Relaxed structures: Fm-3m Rb2PtCl6(100) on Fm-3m YN(100)

1 cell of Rb2PtCl6(100) on 4 of YN(100), with [01-1] along [011]; the film is strained by −0.6% and −0.6% in the plane and +0.8% along its normal. The learned potential PET-MAD placed the film on the substrate, for up to three pairs of terminations. DFT then relaxed up to 6 Å on each side of the interface, with the rest of the substrate held and the rest of the film rigid, and the same atoms of each slab alone.

The interface (24 Cl, 40 N, 4 Pt, 8 Rb and 40 Y atoms), relaxed in r2SCAN+rVV10:
116
Lattice="6.9108 0 0 0 6.9108 0 0 0 57.6" pbc="T T F"
Y 1.728 1.726 6.7
Y 5.183 1.726 6.7
N 3.451 3.452 6.737
N 6.906 3.452 6.737
Y 1.728 5.181 6.7
Y 5.183 5.181 6.7
N 3.451 6.907 6.737
N 6.906 6.907 6.737
Y 0.003 0 9.081
Y 3.459 0 9.081
N 1.723 1.727 9.064
N 5.178 1.727 9.064
Y 0.003 3.456 9.081
Y 3.459 3.456 9.081
N 1.723 5.182 9.064
N 5.178 5.182 9.064
N 0 0 11.534
N 3.455 0 11.534
Y 1.728 1.728 11.534
Y 5.183 1.728 11.534
N 0 3.455 11.534
N 3.455 3.455 11.534
Y 1.728 5.183 11.534
Y 5.183 5.183 11.534
Y 0 0 13.978
Y 3.455 0 13.978
N 1.728 1.728 13.978
N 5.183 1.728 13.978
Y 0 3.455 13.978
Y 3.455 3.455 13.978
N 1.728 5.183 13.978
N 5.183 5.183 13.978
N 0 0 16.421
N 3.455 0 16.421
Y 1.728 1.728 16.421
Y 5.183 1.728 16.421
N 0 3.455 16.421
N 3.455 3.455 16.421
Y 1.728 5.183 16.421
Y 5.183 5.183 16.421
Y 0 0 18.864
Y 3.455 0 18.864
N 1.728 1.728 18.864
N 5.183 1.728 18.864
Y 0 3.455 18.864
Y 3.455 3.455 18.864
N 1.728 5.183 18.864
N 5.183 5.183 18.864
N 0 0 21.308
N 3.455 0 21.308
Y 1.728 1.728 21.308
Y 5.183 1.728 21.308
N 0 3.455 21.308
N 3.455 3.455 21.308
Y 1.728 5.183 21.308
Y 5.183 5.183 21.308
Y 0 0 23.751
Y 3.455 0 23.751
N 1.728 1.728 23.751
N 5.183 1.728 23.751
Y 0 3.455 23.751
Y 3.455 3.455 23.751
N 1.728 5.183 23.751
N 5.183 5.183 23.751
N 3.447 0.003 26.216
Y 1.735 1.728 26.209
Y 5.166 1.728 26.184
N 3.447 3.452 26.216
N 6.909 3.46 26.211
Y 1.738 5.183 26.199
Y 5.165 5.183 26.194
N 6.909 6.906 26.211
N 5.192 1.728 28.47
Y 6.897 3.471 28.546
N 1.725 5.183 28.542
N 5.168 5.184 28.522
Y 6.897 6.895 28.546
N 1.694 1.728 28.575
Y 3.457 3.459 28.644
Y 3.457 6.907 28.643
Cl 4.435 1.736 31.173
Rb 0.948 1.736 31.726
Cl 2.721 0.054 33.602
Cl 5.959 0.065 33.598
Pt 4.334 1.743 33.572
Cl 2.721 3.433 33.593
Cl 5.96 3.421 33.591
Cl 4.328 1.749 35.944
Rb 0.868 1.746 36.119
Rb 4.328 5.2 36.084
Cl 0.866 5.201 36.223
Cl 2.503 3.54 38.559
Cl 6.117 3.563 38.557
Pt 0.866 5.202 38.556
Cl 2.529 6.839 38.554
Cl 6.137 6.862 38.557
Cl 0.867 5.203 40.89
Rb 0.866 1.746 41.033
Rb 4.322 5.201 41.036
Cl 4.321 1.745 41.179
Cl 2.662 0.108 43.513
Cl 5.959 0.085 43.514
Pt 4.322 1.747 43.513
Cl 2.682 3.406 43.513
Cl 5.984 3.383 43.51
Cl 4.322 1.745 45.848
Rb 0.869 1.741 46.037
Rb 4.323 5.197 45.98
Cl 0.871 5.196 46.207
Cl 2.509 3.535 48.516
Cl 6.136 3.538 48.511
Pt 0.87 5.199 48.536
Cl 2.516 6.856 48.509
Cl 6.14 6.86 48.511
Rb 4.326 5.201 50.587
Cl 0.868 5.2 50.892

The strained slab of Fm-3m Rb2PtCl6(100) alone (24 Cl, 4 Pt and 8 Rb atoms), relaxed in r2SCAN+rVV10:
36
Lattice="6.9108 0 0 0 6.9108 0 0 0 33.6" pbc="T T F"
Cl 4.288 1.752 6.974
Rb 0.833 1.752 7.257
Cl 2.644 0.094 9.348
Cl 5.931 0.092 9.347
Pt 4.289 1.75 9.319
Cl 2.647 3.409 9.349
Cl 5.933 3.407 9.349
Cl 4.29 1.75 11.649
Rb 4.288 5.206 11.806
Rb 0.834 1.752 11.855
Cl 0.832 5.209 11.989
Cl 2.469 3.549 14.323
Cl 6.083 3.572 14.322
Pt 0.832 5.211 14.321
Cl 2.495 6.847 14.319
Cl 6.103 6.87 14.322
Cl 0.833 5.211 16.654
Rb 0.832 1.754 16.798
Rb 4.288 5.21 16.801
Cl 4.287 1.754 16.944
Cl 2.628 0.116 19.278
Cl 5.925 0.093 19.279
Pt 4.288 1.755 19.277
Cl 2.648 3.415 19.278
Cl 5.95 3.392 19.275
Cl 4.288 1.754 21.613
Rb 4.289 5.206 21.745
Rb 0.835 1.75 21.801
Cl 0.837 5.205 21.971
Cl 2.475 3.543 24.28
Cl 6.102 3.547 24.275
Pt 0.836 5.208 24.301
Cl 2.482 6.864 24.274
Cl 6.106 6.869 24.275
Rb 4.292 5.209 26.352
Cl 0.834 5.209 26.657
